Relaxed structures from a DFT study of the gas-phase reaction MoOCl4 + SiF(OSiH3)3 → Mo(OSi(OSiH3)3)Cl4F; second reactant: a molecular model of a fluoride, surface modeled: silica

They can include metastable forms and fragments. Learned potentials proposed many of the starting structures.

A free molecule (4 Cl, 1 F, 9 H, 1 Mo, 4 O and 4 Si atoms, singlet), relaxed in ωB97X-D3(BJ):
23
pbc="F F F"
Mo 0.698 -2.52 -0.192
Cl 1.463 -3.362 -2.148
Cl 2.838 -2.532 0.573
Cl -0.061 -1.769 1.887
Cl -1.432 -2.708 -0.982
F 0.447 -4.176 0.57
O 0.742 -0.8 -0.645
Si 0.215 0.778 -0.339
O 0.53 1.599 -1.678
Si -0.188 1.773 -3.158
H 0.843 2.266 -4.099
H -1.298 2.751 -3.053
H -0.713 0.459 -3.605
O -1.36 0.684 -0.081
Si -2.539 0.454 1.056
H -3.665 1.345 0.685
H -2.018 0.83 2.391
H -2.983 -0.956 1.04
O 1.067 1.33 0.887
Si 1.71 1.159 2.399
H 2.58 -0.036 2.44
H 0.618 1.051 3.393
H 2.508 2.381 2.658
